Relaxed structures from a DFT study of these cases:
- WCl5 adsorbed on a full inhibitor layer of acetylacetone (enol) (bound by Hacac + OH* → C5H7O2* + H2O; 3.6 per nm²) on amorphous Al2O3 with 7.2 OH per nm²
- the reaction O-H* + WCl5 → O-WCl4* + HCl at a full inhibitor layer of acetylacetone (enol) (bound by Hacac + OH* → C5H7O2* + H2O; 3.6 per nm²) on amorphous Al2O3 with 7.2 OH per nm²
- the reaction [C5H7O2]* + WCl5 → Cl* + [C5H7O2]WCl4 at a full inhibitor layer of acetylacetone (enol) (bound by Hacac + OH* → C5H7O2* + H2O; 3.6 per nm²) on amorphous Al2O3 with 7.2 OH per nm²
- WCl5 adsorbed on a full inhibitor layer of acetylacetone (enol) (bound by Hacac + OH* → C5H7O2* + H2O; 3.6 per nm²), less one molecule per cell, on amorphous Al2O3 with 7.2 OH per nm²
- the reaction [C5H7O2]* + WCl5 → Cl* + [C5H7O2]WCl4* at a full inhibitor layer of acetylacetone (enol) (bound by Hacac + OH* → C5H7O2* + H2O; 3.6 per nm²), less one molecule per cell, on amorphous Al2O3 with 7.2 OH per nm²
- the reaction O-H* + WCl5 → O-WCl4* + HCl at a full inhibitor layer of acetylacetone (enol) (bound by Hacac + OH* → C5H7O2* + H2O; 3.6 per nm²), less one molecule per cell, on amorphous Al2O3 with 7.2 OH per nm²

They can include metastable forms and reference structures, such as a clean host or a free molecule. Learned potentials proposed many of the starting structures, and made any amorphous part.

A slab (Al36C20Cl5H38O65W, net moment 1 μB), relaxed in r2SCAN+rVV10 with the first 52 atoms held:
165
Lattice="10.3634 0 0 -0.0736 10.699 0 0 0 32.5" pbc="T T F"
H 0.559 4.656 6
H 9.607 0.713 6.199
H 5.632 10.403 6.731
O 0.467 5.129 6.829
O 9.748 10.666 6.761
H 9.216 6.821 7.071
O 5.081 10.394 7.52
H 5.85 3.325 7.611
H 1.074 0.032 7.696
O 8.667 6.339 7.703
O 9.895 2.857 7.856
O 7.309 9.059 7.923
O 7.394 1.112 8.008
O 5.21 2.731 8.013
O 2.407 3.369 8.13
Al 9.449 4.684 8.081
Al 1.776 5.05 8.104
O 2.843 6.349 8.106
Al 8.641 10.293 8.097
O 1.708 0.529 8.281
Al 1.059 2.227 8.485
Al 5.694 1.061 8.626
O 7.882 4.029 8.639
O 9.609 8.793 8.656
Al 8.473 2.212 8.85
Al 5.698 9.097 8.78
Al 8.071 7.672 8.858
O 3.776 9.044 9.201
Al 3.864 3.176 9.336
O 0.419 4.942 9.326
O 9.387 0.712 9.424
Al 3.141 7.388 9.432
O 4.031 1.361 9.509
O 6.329 7.542 9.528
Al 2.936 10.63 9.5
O 5.972 10.427 9.972
Al 6.879 4.149 10.114
O 0.801 2.328 10.245
O 5.134 4.168 10.174
Al 10.305 8.272 10.16
O 1.593 7.613 10.329
O 9.011 7.104 10.36
O 7.605 2.534 10.503
O 2.728 4.054 10.619
Al 0.226 0.58 10.739
O 4.096 6.629 10.674
Al 0.954 4.024 10.781
O 1.936 10.629 10.955
O 7.274 5.504 11.122
Al 5.875 6.843 11.183
O 9.971 9.604 11.252
Al 4.009 4.947 11.604
Al 5.914 10.116 11.646
Al 8.882 5.949 11.724
O 10.024 4.578 11.92
Al 8.035 1.825 12.087
Al 1.998 7.261 12.054
O 9.724 1.274 12.221
O 6.423 8.441 12.21
O 2.48 5.647 12.54
O 4.417 10.498 12.517
O 6.883 0.584 12.584
O 5.232 5.977 12.61
O 0.275 7.412 12.626
O 4.561 3.53 12.723
Al 2.565 10.417 12.686
Al 10.105 9.119 12.893
O 2.734 8.551 13.015
O 7.731 3.164 13.186
O 2.368 1.38 13.387
O 8.622 5.932 13.594
O 0.84 10.245 13.582
Al 6.06 3.298 13.739
Al 0.332 1.23 13.762
Al 3.551 2.567 13.825
Al 9.563 4.307 13.798
Al 7.121 8.443 13.895
Al 5.42 0.199 14.046
O 0.392 2.989 14.007
O 8.88 8.547 14.011
Al 2.293 5.32 14.263
Al 5.17 6.102 14.308
Al 10.018 6.998 14.391
O 5.124 1.879 14.475
H 1.214 3.267 14.498
O 0.585 5.494 14.541
O 2.759 3.763 14.798
O 3.517 6.565 14.819
Al 2.911 8.304 14.837
O 6.725 9.947 14.778
O 6.034 4.655 14.859
O 6.519 7.109 14.853
O 3.961 9.879 14.941
O 9.359 1.121 15.056
O 1.057 8.083 15.129
O 8.682 4.13 15.446
Al 7.547 5.568 15.377
H 0.623 8.872 15.512
Al 8.062 10.623 15.79
H 4.004 10.115 15.901
O 9.053 6.69 16.066
Al 8.971 2.565 16.203
O 7.418 1.531 16.294
O 9.633 9.747 16.41
O 0.397 2.674 16.741
O 3.165 8.37 16.694
H 1.523 0.394 16.782
H 1.008 5.726 16.822
H 6.726 1.643 16.95
H 2.767 3.642 16.973
O 6.806 5.63 17.133
C 9.513 6.503 17.28
H 1.091 7.414 17.251
O 4.251 0.141 17.503
H 3.001 5.94 17.459
C 0.607 6.477 17.51
H 1.738 9.55 17.539
O 7.303 9.845 17.456
C 10.076 10.183 17.547
H 4.727 6.138 17.597
C 1.16 10.467 17.629
H 2.9 2.072 17.691
C 2.45 3.06 17.843
C 3.647 7.947 17.788
C 0.963 2.955 17.854
O 8.494 2.903 18.042
C 3.769 6.477 18.004
C 7.354 5.874 18.246
C 8.693 6.255 18.36
H 0.824 6.192 18.536
H 1.493 0.269 18.56
C 7.912 9.923 18.563
C 4.151 10.266 18.604
C 9.254 10.334 18.648
H 2.832 3.484 18.772
C 4.023 8.85 18.789
C 0.249 3.116 19.042
C 9.221 3.016 19.079
H 3.736 6.221 19.063
H 9.152 6.232 19.339
H 5.853 4.868 19.395
C 6.547 5.702 19.496
H 6.312 8.974 19.602
H 9.689 10.581 19.606
H 5.064 1.204 19.71
H 5.955 6.606 19.663
H 4.266 8.445 19.763
C 7.211 9.539 19.828
C 4.318 0.419 19.851
H 3.353 0.918 19.989
H 0.787 3.284 19.965
H 7.449 3.09 20.278
C 8.525 2.993 20.408
H 7.19 5.567 20.363
Cl 1.347 8.426 20.406
H 6.93 10.438 20.384
H 7.876 8.954 20.467
H 4.459 10.54 20.749
H 8.734 2.038 20.899
H 8.899 3.778 21.067
Cl 2.288 4.922 21.706
Cl 9.794 6.363 22.072
W 1.665 7.048 22.103
Cl 3.919 7.635 22.23
Cl 1.406 7.712 24.228

A slab (Al36C20Cl5H38O65W, net moment 1 μB), relaxed in r2SCAN+rVV10 with the first 52 atoms held:
165
Lattice="10.3634 0 0 -0.0736 10.699 0 0 0 32.5" pbc="T T F"
H 0.559 4.656 6
H 9.607 0.713 6.199
H 5.632 10.403 6.731
O 0.467 5.129 6.829
O 9.748 10.666 6.761
H 9.216 6.821 7.071
O 5.081 10.394 7.52
H 5.85 3.325 7.611
H 1.074 0.032 7.696
O 8.667 6.339 7.703
O 9.895 2.857 7.856
O 7.309 9.059 7.923
O 7.394 1.112 8.008
O 5.21 2.731 8.013
O 2.407 3.369 8.13
Al 9.449 4.684 8.081
Al 1.776 5.05 8.104
O 2.843 6.349 8.106
Al 8.641 10.293 8.097
O 1.708 0.529 8.281
Al 1.059 2.227 8.485
Al 5.694 1.061 8.626
O 7.882 4.029 8.639
O 9.609 8.793 8.656
Al 8.473 2.212 8.85
Al 5.698 9.097 8.78
Al 8.071 7.672 8.858
O 3.776 9.044 9.201
Al 3.864 3.176 9.336
O 0.419 4.942 9.326
O 9.387 0.712 9.424
Al 3.141 7.388 9.432
O 4.031 1.361 9.509
O 6.329 7.542 9.528
Al 2.936 10.63 9.5
O 5.972 10.427 9.972
Al 6.879 4.149 10.114
O 0.801 2.328 10.245
O 5.134 4.168 10.174
Al 10.305 8.272 10.16
O 1.593 7.613 10.329
O 9.011 7.104 10.36
O 7.605 2.534 10.503
O 2.728 4.054 10.619
Al 0.226 0.58 10.739
O 4.096 6.629 10.674
Al 0.954 4.024 10.781
O 1.936 10.629 10.955
O 7.274 5.504 11.122
Al 5.875 6.843 11.183
O 9.971 9.604 11.252
Al 4.009 4.947 11.604
Al 8.879 5.95 11.719
Al 5.909 10.127 11.654
O 10.021 4.572 11.913
Al 8.033 1.83 12.086
Al 1.995 7.263 12.057
O 9.72 1.259 12.237
O 6.418 8.448 12.211
O 2.482 5.646 12.526
O 4.397 10.477 12.532
O 6.864 0.609 12.58
O 5.231 5.979 12.612
O 0.27 7.417 12.62
O 4.567 3.529 12.733
Al 2.542 10.399 12.691
Al 10.079 9.116 12.889
O 2.731 8.536 13.04
O 7.742 3.171 13.188
O 2.333 1.376 13.369
O 8.609 5.933 13.578
O 0.835 10.215 13.589
Al 0.331 1.197 13.783
Al 3.517 2.57 13.799
Al 6.067 3.259 13.775
Al 9.555 4.311 13.774
Al 7.11 8.451 13.902
O 0.341 2.959 14.048
O 8.865 8.535 14.004
Al 5.337 0.186 14.068
Al 2.289 5.315 14.245
Al 5.174 6.087 14.311
Al 10.003 6.996 14.377
O 5.05 1.864 14.483
H 1.176 3.252 14.512
O 0.583 5.499 14.484
O 2.723 3.753 14.781
O 3.512 6.551 14.817
O 6.65 9.95 14.764
O 6.044 4.643 14.873
O 6.52 7.104 14.854
Al 2.894 8.284 14.87
O 3.87 9.909 14.991
O 9.401 1.018 15.133
O 1.031 8.083 15.152
O 8.735 4.166 15.442
Al 7.566 5.569 15.362
H 0.645 8.909 15.481
Al 7.931 0.082 15.813
O 7.328 1.827 15.887
H 3.823 10.148 15.938
Al 9.043 2.567 16.113
O 9.111 6.653 16.059
H 6.62 2.023 16.507
O 0.468 2.684 16.684
O 3.111 8.337 16.723
O 9.063 9.66 16.674
H 0.928 5.101 16.825
H 1.304 6.805 16.809
H 2.837 3.458 16.97
O 6.868 5.674 17.128
C 9.634 6.27 17.202
H 3.211 5.773 17.267
C 0.726 6.051 17.327
O 6.731 10.598 17.385
H 4.851 6.285 17.541
H 0.734 8.505 17.674
C 1.009 2.803 17.833
C 3.433 7.828 17.844
H 2.94 1.97 17.904
O 8.537 2.617 17.941
C 2.486 2.97 17.88
C 3.828 6.389 17.913
C 9.301 9.624 17.937
O 3.297 10.69 17.909
C 7.471 5.808 18.231
H 0.931 10.16 18.169
C 8.852 6.008 18.306
C 0.321 9.265 18.326
H 1.018 5.977 18.373
C 7.114 10.452 18.586
H 2.794 3.508 18.777
H 3.792 6.023 18.939
C 8.386 9.983 18.917
C 9.243 2.713 19.006
C 0.265 2.786 19.018
C 3.431 8.605 19.001
C 3.246 10.017 18.951
H 9.35 5.86 19.255
H 5.572 0.901 19.361
H 5.923 4.935 19.415
H 0.402 8.958 19.367
C 6.667 5.726 19.487
H 6.125 6.669 19.613
C 6.224 0.088 19.677
H 5.524 9.912 19.866
H 0.775 2.881 19.966
H 3.528 8.115 19.962
H 8.676 9.906 19.956
H 7.44 2.923 20.139
C 2.98 0.02 20.256
H 1.892 0.086 20.338
H 3.368 1.037 20.251
C 8.5 2.75 20.309
H 7.294 5.579 20.363
H 6.737 0.34 20.604
H 8.624 1.793 20.822
H 8.91 3.517 20.969
H 3.279 10.175 21.125
Cl 1.447 5.597 21.169
Cl 4.594 3.319 21.393
Cl 4.376 6.461 22.149
W 3.032 4.574 22.398
Cl 1.663 2.703 22.585
Cl 2.949 4.892 24.604

A slab (Al36C20Cl5H38O65W, net moment 1 μB), relaxed in r2SCAN+rVV10 with the first 52 atoms held:
165
Lattice="10.3634 0 0 -0.0736 10.699 0 0 0 32.5" pbc="T T F"
H 0.559 4.656 6
H 9.607 0.713 6.199
H 5.632 10.403 6.731
O 0.467 5.129 6.829
O 9.748 10.666 6.761
H 9.216 6.821 7.071
O 5.081 10.394 7.52
H 5.85 3.325 7.611
H 1.074 0.032 7.696
O 8.667 6.339 7.703
O 9.895 2.857 7.856
O 7.309 9.059 7.923
O 7.394 1.112 8.008
O 5.21 2.731 8.013
O 2.407 3.369 8.13
Al 9.449 4.684 8.081
Al 1.776 5.05 8.104
O 2.843 6.349 8.106
Al 8.641 10.293 8.097
O 1.708 0.529 8.281
Al 1.059 2.227 8.485
Al 5.694 1.061 8.626
O 7.882 4.029 8.639
O 9.609 8.793 8.656
Al 8.473 2.212 8.85
Al 5.698 9.097 8.78
Al 8.071 7.672 8.858
O 3.776 9.044 9.201
Al 3.864 3.176 9.336
O 0.419 4.942 9.326
O 9.387 0.712 9.424
Al 3.141 7.388 9.432
O 4.031 1.361 9.509
O 6.329 7.542 9.528
Al 2.936 10.63 9.5
O 5.972 10.427 9.972
Al 6.879 4.149 10.114
O 0.801 2.328 10.245
O 5.134 4.168 10.174
Al 10.305 8.272 10.16
O 1.593 7.613 10.329
O 9.011 7.104 10.36
O 7.605 2.534 10.503
O 2.728 4.054 10.619
Al 0.226 0.58 10.739
O 4.096 6.629 10.674
Al 0.954 4.024 10.781
O 1.936 10.629 10.955
O 7.274 5.504 11.122
Al 5.875 6.843 11.183
O 9.971 9.604 11.252
Al 4.009 4.947 11.604
Al 5.914 10.116 11.645
Al 8.882 5.948 11.724
O 10.024 4.577 11.92
Al 8.034 1.826 12.087
Al 1.998 7.262 12.054
O 9.724 1.274 12.222
O 6.423 8.44 12.209
O 2.48 5.648 12.539
O 4.417 10.498 12.515
O 6.882 0.584 12.583
O 5.232 5.978 12.61
O 0.275 7.412 12.627
O 4.56 3.532 12.723
Al 2.565 10.417 12.687
Al 10.105 9.119 12.893
O 2.733 8.551 13.016
O 7.731 3.165 13.187
O 2.367 1.381 13.386
O 8.622 5.932 13.593
O 0.839 10.245 13.583
Al 6.059 3.299 13.74
Al 0.331 1.229 13.763
Al 3.55 2.568 13.824
Al 9.561 4.307 13.798
Al 7.12 8.441 13.894
Al 5.418 0.2 14.043
O 0.389 2.988 14.009
O 8.88 8.547 14.012
Al 2.294 5.32 14.263
Al 5.169 6.102 14.309
Al 10.018 6.998 14.39
O 5.122 1.88 14.473
H 1.21 3.266 14.5
O 0.585 5.493 14.54
O 2.758 3.764 14.798
O 3.516 6.566 14.82
Al 2.91 8.306 14.839
O 6.721 9.945 14.775
O 6.033 4.655 14.862
O 6.519 7.108 14.855
O 3.955 9.888 14.938
O 9.358 1.117 15.058
O 1.056 8.082 15.133
O 8.681 4.13 15.447
Al 7.546 5.568 15.379
H 0.623 8.871 15.517
Al 8.054 10.625 15.789
H 3.993 10.129 15.896
O 9.055 6.687 16.068
Al 8.967 2.563 16.202
O 7.408 1.534 16.279
O 9.621 9.747 16.421
O 0.394 2.674 16.741
O 3.168 8.379 16.689
H 1.52 0.368 16.822
H 1.019 5.724 16.798
H 6.715 1.647 16.934
H 2.759 3.64 16.974
O 6.807 5.634 17.136
C 9.52 6.487 17.277
H 1.097 7.402 17.267
O 4.228 0.162 17.502
H 3.006 5.953 17.478
C 0.616 6.457 17.503
O 7.281 9.855 17.452
H 4.733 6.162 17.589
H 1.714 9.521 17.578
C 10.057 10.165 17.565
H 2.896 2.074 17.701
C 1.142 10.441 17.663
C 2.443 3.062 17.846
C 3.645 7.965 17.79
C 0.957 2.951 17.856
O 8.491 2.881 18.039
C 3.78 6.496 18.009
C 7.361 5.868 18.248
C 8.705 6.234 18.359
H 0.834 6.149 18.522
H 1.466 0.238 18.599
C 7.882 9.921 18.565
C 4.119 10.29 18.604
C 9.23 10.304 18.664
H 2.823 3.491 18.774
C 4.002 8.873 18.792
C 0.242 3.097 19.047
C 9.216 2.983 19.081
H 3.765 6.243 19.069
H 9.168 6.198 19.335
H 5.866 4.869 19.411
C 6.556 5.707 19.501
H 6.297 8.938 19.589
H 9.662 10.533 19.628
H 4.975 1.255 19.715
H 5.959 6.609 19.657
H 4.24 8.473 19.768
C 7.156 9.559 19.822
C 4.255 0.446 19.852
H 3.274 0.913 19.988
H 0.778 3.262 19.971
H 7.484 3.256 20.309
H 6.797 10.467 20.314
C 8.51 2.907 20.401
H 7.201 5.587 20.37
Cl 1.356 8.334 20.451
H 7.821 9.047 20.518
H 8.475 1.854 20.702
H 4.408 10.573 20.751
H 9.034 3.459 21.18
Cl 2.487 4.821 21.616
Cl 9.94 6.11 22.061
W 1.771 6.904 22.085
Cl 3.999 7.586 22.194
Cl 1.523 7.486 24.234

A slab (Al36C20H38O65), relaxed in r2SCAN+rVV10 with the first 52 atoms held:
159
Lattice="10.3634 0 0 -0.0736 10.699 0 0 0 30" pbc="T T F"
H 0.559 4.656 6
H 9.607 0.713 6.199
H 5.632 10.403 6.731
O 0.467 5.129 6.829
O 9.748 10.666 6.761
H 9.216 6.821 7.071
O 5.081 10.394 7.52
H 5.85 3.325 7.611
H 1.074 0.032 7.696
O 8.667 6.339 7.703
O 9.895 2.857 7.856
O 7.309 9.059 7.923
O 7.394 1.112 8.008
O 5.21 2.731 8.013
O 2.407 3.369 8.13
Al 9.449 4.684 8.081
Al 1.776 5.05 8.104
O 2.843 6.349 8.106
Al 8.641 10.293 8.097
O 1.708 0.529 8.281
Al 1.059 2.227 8.485
Al 5.694 1.061 8.626
O 7.882 4.029 8.639
O 9.609 8.793 8.656
Al 8.473 2.212 8.85
Al 5.698 9.097 8.78
Al 8.071 7.672 8.858
O 3.776 9.044 9.201
Al 3.864 3.176 9.336
O 0.419 4.942 9.326
O 9.387 0.712 9.424
Al 3.141 7.388 9.432
O 4.031 1.361 9.509
O 6.329 7.542 9.528
Al 2.936 10.63 9.5
O 5.972 10.427 9.972
Al 6.879 4.149 10.114
O 0.801 2.328 10.245
O 5.134 4.168 10.174
Al 10.305 8.272 10.16
O 1.593 7.613 10.329
O 9.011 7.104 10.36
O 7.605 2.534 10.503
O 2.728 4.054 10.619
Al 0.226 0.58 10.739
O 4.096 6.629 10.674
Al 0.954 4.024 10.781
O 1.936 10.629 10.955
O 7.274 5.504 11.122
Al 5.875 6.843 11.183
O 9.971 9.604 11.252
Al 4.009 4.947 11.604
Al 5.91 10.121 11.648
Al 8.882 5.948 11.724
O 10.028 4.579 11.924
Al 8.034 1.826 12.087
Al 2.002 7.265 12.058
O 9.725 1.276 12.22
O 6.418 8.441 12.205
O 2.476 5.645 12.538
O 4.412 10.494 12.528
O 6.88 0.588 12.58
O 5.233 5.972 12.606
O 0.277 7.413 12.628
O 4.557 3.528 12.723
Al 2.558 10.412 12.689
Al 10.101 9.119 12.891
O 2.738 8.55 13.03
O 7.728 3.162 13.188
O 2.361 1.379 13.382
O 8.625 5.932 13.595
O 0.836 10.243 13.582
Al 6.057 3.29 13.738
Al 0.331 1.228 13.76
Al 3.544 2.565 13.82
Al 9.577 4.316 13.801
Al 7.116 8.444 13.889
O 0.389 2.986 14.021
O 8.875 8.545 14.005
Al 5.398 0.196 14.059
Al 2.294 5.319 14.263
Al 5.171 6.096 14.304
Al 10.018 7.003 14.391
O 5.113 1.879 14.479
H 1.221 3.262 14.499
O 0.588 5.501 14.552
O 2.749 3.758 14.797
O 3.52 6.555 14.808
O 6.519 7.106 14.844
O 6.711 9.947 14.766
O 6.037 4.65 14.855
Al 2.923 8.298 14.861
O 9.353 1.107 15.049
O 3.95 9.899 14.973
O 1.056 8.092 15.129
O 8.698 4.138 15.445
Al 7.55 5.565 15.363
H 0.63 8.891 15.495
Al 8.027 10.642 15.784
H 3.995 10.092 15.939
O 9.043 6.696 16.066
Al 8.984 2.563 16.18
O 7.406 1.575 16.256
O 9.564 9.728 16.43
O 0.414 2.602 16.732
O 3.197 8.334 16.689
H 1.547 0.143 16.822
H 6.719 1.698 16.914
H 2.82 3.488 16.941
H 0.921 5.623 17.043
O 6.792 5.636 17.116
H 1.09 7.354 17.077
H 2.928 5.86 17.33
C 9.478 6.558 17.292
O 7.214 9.945 17.432
H 4.644 6.042 17.537
C 0.565 6.53 17.545
C 10 10.125 17.58
O 4.138 0.036 17.706
H 2.885 1.927 17.708
C 1.093 10.329 17.707
C 0.99 2.901 17.833
C 2.478 2.939 17.824
C 3.562 7.847 17.809
H 1.612 9.375 17.77
C 3.676 6.36 17.933
O 8.519 2.919 18.019
C 7.306 5.936 18.229
C 8.635 6.342 18.363
H 1.404 0.211 18.595
H 0.781 6.463 18.609
C 7.795 10.04 18.554
H 2.877 3.371 18.741
C 9.164 10.317 18.667
C 3.937 10.107 18.77
C 3.817 8.685 18.887
C 0.278 3.144 19.012
C 9.25 3.077 19.048
H 3.6 6.034 18.971
H 5.815 4.938 19.395
H 9.07 6.373 19.352
C 6.461 5.812 19.46
H 5.819 6.694 19.525
H 6.203 9.124 19.622
H 9.598 10.543 19.632
C 6.987 9.86 19.797
H 0.823 3.334 19.926
H 3.915 8.242 19.871
H 6.569 0.106 20.04
H 4.506 1.133 19.958
C 3.941 0.207 20.06
H 2.895 0.479 20.237
H 7.485 3.338 20.227
C 8.541 3.127 20.372
H 7.074 5.77 20.358
H 7.611 9.57 20.642
H 8.633 2.149 20.854
H 4.21 10.342 20.929
H 8.987 3.864 21.042

A slab (Al36C20Cl5H38O65W, net moment 1 μB), relaxed in r2SCAN+rVV10 with the first 52 atoms held:
165
Lattice="10.3634 0 0 -0.0736 10.699 0 0 0 32.5" pbc="T T F"
H 0.559 4.656 6
H 9.607 0.713 6.199
H 5.632 10.403 6.731
O 0.467 5.129 6.829
O 9.748 10.666 6.761
H 9.216 6.821 7.071
O 5.081 10.394 7.52
H 5.85 3.325 7.611
H 1.074 0.032 7.696
O 8.667 6.339 7.703
O 9.895 2.857 7.856
O 7.309 9.059 7.923
O 7.394 1.112 8.008
O 5.21 2.731 8.013
O 2.407 3.369 8.13
Al 9.449 4.684 8.081
Al 1.776 5.05 8.104
O 2.843 6.349 8.106
Al 8.641 10.293 8.097
O 1.708 0.529 8.281
Al 1.059 2.227 8.485
Al 5.694 1.061 8.626
O 7.882 4.029 8.639
O 9.609 8.793 8.656
Al 8.473 2.212 8.85
Al 5.698 9.097 8.78
Al 8.071 7.672 8.858
O 3.776 9.044 9.201
Al 3.864 3.176 9.336
O 0.419 4.942 9.326
O 9.387 0.712 9.424
Al 3.141 7.388 9.432
O 4.031 1.361 9.509
O 6.329 7.542 9.528
Al 2.936 10.63 9.5
O 5.972 10.427 9.972
Al 6.879 4.149 10.114
O 0.801 2.328 10.245
O 5.134 4.168 10.174
Al 10.305 8.272 10.16
O 1.593 7.613 10.329
O 9.011 7.104 10.36
O 7.605 2.534 10.503
O 2.728 4.054 10.619
Al 0.226 0.58 10.739
O 4.096 6.629 10.674
Al 0.954 4.024 10.781
O 1.936 10.629 10.955
O 7.274 5.504 11.122
Al 5.875 6.843 11.183
O 9.971 9.604 11.252
Al 4.009 4.947 11.604
Al 8.902 5.928 11.748
Al 5.919 10.154 11.651
O 10.024 4.518 11.972
Al 8.073 1.842 12.094
Al 1.969 7.245 12.062
O 9.78 1.335 12.189
O 6.386 8.455 12.18
O 2.446 5.624 12.547
O 4.392 10.511 12.501
O 6.907 0.622 12.55
O 5.226 5.967 12.605
O 0.219 7.385 12.611
O 4.557 3.538 12.747
Al 2.552 10.369 12.666
Al 10.006 9.127 12.892
O 2.784 8.49 13.01
O 2.287 1.385 13.333
O 7.784 3.141 13.298
O 0.907 10.136 13.516
O 8.576 5.848 13.647
Al 0.331 1.134 13.745
Al 3.484 2.565 13.785
Al 6.052 3.27 13.791
Al 9.447 4.194 13.898
Al 7.044 8.454 13.862
O 8.799 8.464 13.968
Al 5.232 0.174 14.082
Al 2.229 5.284 14.271
Al 5.124 6.071 14.299
O 0.202 2.832 14.406
Al 9.98 6.965 14.38
O 5.037 1.87 14.472
H 1.115 3.179 14.639
O 0.524 5.444 14.579
O 9.36 0.454 14.683
O 6.544 9.94 14.725
O 2.663 3.711 14.788
O 3.477 6.5 14.837
O 6.439 7.132 14.815
Al 2.899 8.246 14.849
O 6.032 4.659 14.883
H 0.809 9.017 14.897
O 3.78 9.954 14.934
O 1.037 8.079 15.072
Al 7.502 5.679 15.392
Al 7.972 0.097 15.535
O 8.611 4.236 15.699
H 3.79 10.159 15.903
O 9.01 6.806 16.039
O 7.14 1.56 16.171
O 3.155 8.422 16.656
H 10.239 9.783 16.663
H 1.083 6.353 16.835
H 4.82 2.58 17.049
Al 9.355 3.345 16.957
H 6.15 3.707 17.131
O 6.706 5.92 17.108
O 8.026 9.858 17.087
C 0.496 1.083 17.153
O 9.668 1.604 17.152
C 1.653 1.829 17.173
H 1.569 9.997 17.207
H 2.591 1.302 17.27
C 9.448 6.718 17.275
C 0.538 10.317 17.336
C 6.626 1.646 17.356
O 0.607 3.931 17.435
H 2.797 6.027 17.432
H 0.801 7.962 17.437
H 4.526 6.177 17.54
O 4.048 0.127 17.62
C 5.745 2.804 17.585
C 1.63 3.16 17.569
H 3.52 4.09 17.648
C 0.513 6.923 17.561
C 3.478 7.985 17.812
C 3.586 6.52 17.98
C 7.231 6.276 18.203
C 7.602 10.297 18.22
C 2.782 3.673 18.333
C 8.613 6.462 18.332
C 6.89 0.735 18.364
H 0.223 10.073 18.356
H 5.529 2.958 18.64
H 0.743 6.586 18.568
O 8.622 3.508 18.711
C 3.86 10.248 18.723
H 3.251 2.86 18.878
C 3.712 8.843 18.874
H 2.451 4.44 19.024
H 3.562 6.227 19.027
H 5.728 7.412 19.115
H 8.45 8.607 19.209
H 6.498 0.946 19.344
H 9.037 6.512 19.325
C 6.357 6.554 19.37
C 8.017 9.571 19.452
H 5.696 5.714 19.586
H 4.442 1.32 19.852
H 3.79 8.418 19.866
C 3.932 0.37 19.989
H 8.762 10.18 19.975
H 7.179 9.457 20.141
H 2.893 0.59 20.257
H 6.94 6.798 20.25
Cl 0.307 1.664 20.412
W 9.089 3.34 20.391
Cl 0.486 4.774 20.793
H 4.298 10.533 20.831
Cl 7.721 1.809 21.459
Cl 4.456 3.916 21.452
H 5.723 4.056 21.696
Cl 7.895 4.87 21.688
